Relaxed structures: I4/m Nb4N5(001) on Fm-3m Cu(111)

2 cells of Nb4N5(001) on 17 of Cu(111), with [100] along [2-31]; the film is strained by +2.8% and −3.3% in the plane and +0.3% along its normal. The learned potential PET-MAD placed the film on the substrate, for up to three pairs of terminations. DFT then relaxed up to 6 Å on each side of the interface, with the rest of the substrate held and the rest of the film rigid, and the same atoms of each slab alone.

The interface (102 Cu, 60 N and 48 Nb atoms), relaxed in r2SCAN+rVV10:
210
Lattice="-1.262 6.5574 0 -13.8817 -2.1858 0 0 0 38.4" pbc="T T F"
Cu -12.619 -1.462 7.517
Cu -10.095 -1.462 7.517
Cu -13.881 0.724 7.517
Cu -11.357 0.724 7.517
Cu -8.833 0.724 7.517
Cu -6.309 0.724 7.517
Cu -3.785 0.724 7.517
Cu -1.261 0.724 7.517
Cu -12.619 2.91 7.517
Cu -10.095 2.91 7.517
Cu -7.571 2.909 7.517
Cu -5.047 2.91 7.517
Cu -2.523 2.909 7.517
Cu -8.833 5.095 7.517
Cu -6.309 5.095 7.517
Cu -3.785 5.095 7.517
Cu -1.261 5.095 7.517
Cu -13.882 -0.734 9.544
Cu -11.358 -0.734 9.544
Cu -8.834 -0.734 9.544
Cu -6.31 -0.734 9.544
Cu -12.62 1.452 9.544
Cu -10.096 1.452 9.544
Cu -7.572 1.452 9.544
Cu -5.048 1.452 9.544
Cu -2.524 1.452 9.544
Cu -13.882 3.638 9.544
Cu -11.358 3.638 9.544
Cu -8.834 3.638 9.544
Cu -6.31 3.638 9.544
Cu -3.786 3.638 9.544
Cu -1.262 3.638 9.544
Cu -5.048 5.824 9.544
Cu -2.524 5.824 9.544
Cu -13.877 -2.184 11.577
Cu -12.615 0.002 11.577
Cu -10.091 0.002 11.577
Cu -7.567 0.002 11.577
Cu -5.043 0.002 11.577
Cu -2.519 0.002 11.577
Cu -13.877 2.188 11.577
Cu -11.353 2.188 11.577
Cu -8.829 2.188 11.577
Cu -6.305 2.188 11.577
Cu -3.781 2.188 11.577
Cu -1.257 2.188 11.577
Cu -12.615 4.374 11.577
Cu -10.091 4.374 11.577
Cu -7.567 4.374 11.577
Cu -5.043 4.374 11.577
Cu -2.519 4.374 11.577
Cu -12.602 -1.445 13.639
Cu -10.114 -1.448 13.593
Cu -13.878 0.722 13.633
Cu -6.34 0.72 13.611
Cu -3.809 0.719 13.606
Cu -1.241 0.733 13.64
Cu -8.829 0.763 13.642
Cu -12.643 2.902 13.603
Cu -10.071 2.91 13.64
Cu -5.06 2.938 13.632
Cu -2.537 2.916 13.603
Cu -8.847 5.082 13.61
Cu -3.77 5.133 13.632
Cu -1.284 5.116 13.619
Cu -11.341 0.755 13.653
Cu -7.538 2.93 13.671
Cu -6.291 5.084 13.66
Cu -6.337 -0.775 15.613
Cu -8.88 -0.719 15.583
Cu -2.556 1.435 15.591
Cu -5.118 1.46 15.585
Cu -13.931 3.622 15.638
Cu -11.386 3.621 15.562
Cu -3.805 3.693 15.628
Cu -1.295 3.652 15.608
Cu -13.82 -0.75 15.711
Cu -11.339 -0.663 15.703
Cu -12.635 1.447 15.696
Cu -7.558 1.51 15.743
Cu -8.772 3.625 15.714
Cu -5.009 5.821 15.704
Cu -10.052 1.468 15.8
Cu -2.53 5.882 15.801
Cu -6.287 3.66 15.944
Cu -7.642 -0.024 17.539
Cu -5.079 -0.016 17.52
Cu -3.86 2.2 17.472
Cu -1.293 2.174 17.514
Cu -10.138 4.347 17.486
Cu -12.67 4.354 17.519
Cu -13.935 2.175 17.657
Cu -11.406 2.23 17.684
Cu -2.555 4.318 17.692
Cu -10.09 -0.109 17.941
Cu -12.659 0.041 17.933
Cu -2.61 0.112 17.932
Cu -6.322 2.087 18.013
Cu -8.887 2.229 18.016
Cu -5.044 4.337 18.047
Cu -7.632 4.449 18.008
Cu -1.274 6.519 17.957
N -9.857 -0.505 19.988
N -12.835 0.311 20.036
N -2.808 0.556 19.975
N -5.937 1.471 20.023
N -14.972 4.119 20.039
N -7.985 5.129 20.022
Nb -11.769 -1.711 20.113
Nb -4.87 -0.568 20.102
Nb -7.802 0.612 20.105
Nb -0.872 1.776 20.112
N -9.03 2.325 20.082
Nb -4.04 2.286 20.128
N -11.853 3.173 20.072
N -2.074 3.434 20.069
Nb -9.883 4.32 20.129
N -4.89 4.284 20.087
Nb -10.958 1.246 20.204
Nb -2.963 5.369 20.202
N -11.814 -1.469 22.198
N -4.881 -0.371 22.192
N -7.78 0.422 22.194
N -10.816 1.355 22.235
N -0.849 1.522 22.198
N -13.903 2.213 22.246
Nb -8.783 2.313 22.219
N -3.879 2.454 22.191
Nb -12.057 3.207 22.234
N -6.961 3.304 22.241
Nb -1.868 3.403 22.234
N -10.045 4.153 22.194
Nb -5.14 4.297 22.219
N -3.108 5.255 22.234
Nb -12.845 0.47 22.254
Nb -5.886 1.551 22.254
Nb -14.963 3.956 22.252
Nb -8.037 5.057 22.255
Nb -11.647 -1.527 24.316
N -9.796 -0.521 24.346
Nb -4.714 -0.438 24.307
Nb -7.946 0.489 24.307
N -2.865 0.573 24.344
Nb -10.871 1.22 24.314
Nb -1.016 1.579 24.314
Nb -3.937 2.315 24.307
Nb -9.986 4.296 24.31
Nb -3.051 5.39 24.316
N -12.861 0.312 24.391
N -5.926 1.412 24.394
N -8.997 2.351 24.392
N -11.867 3.166 24.4
N -2.056 3.444 24.399
N -14.942 4.113 24.391
N -4.926 4.258 24.392
N -7.996 5.195 24.395
N -11.846 -1.492 26.493
N -4.905 -0.399 26.493
Nb -12.792 0.472 26.504
N -7.752 0.456 26.494
N -10.828 1.375 26.491
N -0.811 1.549 26.494
Nb -5.851 1.565 26.504
N -13.903 2.208 26.492
Nb -8.828 2.309 26.511
N -3.888 2.468 26.491
Nb -12.046 3.203 26.509
N -6.962 3.301 26.492
Nb -1.887 3.402 26.511
Nb -15.007 3.954 26.503
N -10.035 4.144 26.49
Nb -5.105 4.296 26.509
Nb -8.066 5.047 26.503
N -3.094 5.237 26.49
Nb -11.649 -1.469 28.637
N -9.801 -0.525 28.599
Nb -4.708 -0.376 28.637
Nb -7.96 0.423 28.64
N -2.86 0.568 28.599
Nb -10.862 1.238 28.633
Nb -1.019 1.516 28.64
Nb -3.921 2.331 28.633
Nb -9.998 4.277 28.635
Nb -3.058 5.37 28.635
N -12.879 0.375 28.663
N -5.938 1.468 28.663
N -8.928 2.341 28.669
N -11.931 3.176 28.668
N -1.987 3.433 28.669
N -14.927 4.051 28.66
N -4.991 4.269 28.668
N -7.986 5.144 28.66
Nb -12.776 0.42 30.622
Nb -5.835 1.513 30.622
Nb -8.957 2.189 30.639
Nb -11.914 3.321 30.636
Nb -2.016 3.282 30.639
Nb -15.029 4.001 30.621
Nb -4.973 4.414 30.636
Nb -8.088 5.094 30.621
N -11.873 -1.519 30.812
N -4.932 -0.426 30.812
N -7.727 0.473 30.815
N -10.897 1.405 30.824
N -0.786 1.566 30.815
N -3.956 2.498 30.824
N -9.972 4.107 30.825
N -3.031 5.2 30.825
N -13.899 2.21 30.973
N -6.958 3.303 30.973

The strained slab of I4/m Nb4N5(001) alone (60 N and 48 Nb atoms), relaxed in r2SCAN+rVV10:
108
Lattice="-1.262 6.5574 0 -13.8817 -2.1858 0 0 0 25.6" pbc="T T F"
N -9.794 -0.513 7.19
N -2.853 0.58 7.19
N -12.841 0.308 7.397
N -5.899 1.401 7.397
N -9.063 2.329 7.427
N -11.787 3.202 7.427
N -2.122 3.422 7.427
N -14.95 4.13 7.397
N -4.847 4.295 7.427
N -8.009 5.223 7.397
Nb -11.786 -1.646 7.572
Nb -4.846 -0.553 7.572
Nb -7.803 0.619 7.572
Nb -10.923 1.219 7.595
Nb -0.862 1.712 7.572
Nb -3.982 2.312 7.595
Nb -9.927 4.312 7.595
Nb -2.986 5.405 7.595
N -11.802 -1.471 9.561
N -4.861 -0.378 9.561
N -7.787 0.444 9.561
Nb -12.838 0.492 9.614
N -10.817 1.332 9.566
N -0.847 1.537 9.561
Nb -5.897 1.585 9.614
N -13.896 2.219 9.601
Nb -8.795 2.336 9.591
N -3.876 2.424 9.566
Nb -12.056 3.194 9.59
N -6.955 3.312 9.601
Nb -1.854 3.429 9.591
Nb -14.955 3.946 9.613
N -10.034 4.198 9.567
Nb -5.115 4.287 9.591
Nb -8.014 5.039 9.613
N -3.093 5.291 9.567
Nb -11.643 -1.524 11.668
N -9.794 -0.513 11.716
Nb -4.702 -0.431 11.668
Nb -7.945 0.498 11.666
N -2.853 0.58 11.716
Nb -10.859 1.223 11.675
Nb -1.004 1.591 11.666
Nb -3.918 2.316 11.675
Nb -9.991 4.308 11.678
Nb -3.05 5.4 11.678
N -12.847 0.317 11.762
N -5.906 1.41 11.762
N -8.99 2.356 11.762
N -11.86 3.174 11.761
N -2.049 3.449 11.762
N -14.944 4.12 11.762
N -4.92 4.267 11.762
N -8.003 5.213 11.762
N -10.822 1.382 13.85
N -3.881 2.475 13.85
N -10.028 4.151 13.849
N -3.087 5.244 13.849
N -11.839 -1.485 13.852
N -4.898 -0.392 13.852
Nb -12.786 0.479 13.863
N -7.745 0.463 13.853
Nb -5.845 1.572 13.863
N -0.804 1.556 13.853
N -13.896 2.215 13.851
Nb -8.821 2.316 13.869
Nb -12.039 3.21 13.868
N -6.955 3.308 13.851
Nb -1.881 3.409 13.869
Nb -15 3.961 13.862
Nb -5.098 4.303 13.868
Nb -8.059 5.054 13.862
Nb -11.643 -1.462 15.996
N -9.794 -0.518 15.958
Nb -4.702 -0.369 15.996
N -12.872 0.382 16.022
Nb -7.953 0.43 15.999
N -2.853 0.575 15.958
Nb -10.855 1.245 15.992
N -5.931 1.475 16.022
Nb -1.013 1.522 15.999
N -8.921 2.348 16.028
Nb -3.914 2.338 15.992
N -11.925 3.183 16.027
N -1.981 3.44 16.028
N -14.92 4.058 16.019
Nb -9.992 4.284 15.994
N -4.984 4.276 16.027
N -7.979 5.151 16.019
Nb -3.051 5.377 15.994
Nb -12.769 0.427 17.981
Nb -5.829 1.52 17.981
Nb -8.95 2.196 17.998
Nb -11.907 3.328 17.995
Nb -2.009 3.289 17.998
Nb -15.022 4.008 17.98
Nb -4.966 4.421 17.995
Nb -8.081 5.101 17.98
N -11.866 -1.512 18.171
N -4.925 -0.419 18.171
N -7.72 0.48 18.174
N -10.89 1.412 18.183
N -0.779 1.573 18.174
N -3.949 2.505 18.183
N -9.965 4.114 18.184
N -3.024 5.207 18.184
N -13.892 2.217 18.332
N -6.951 3.31 18.332
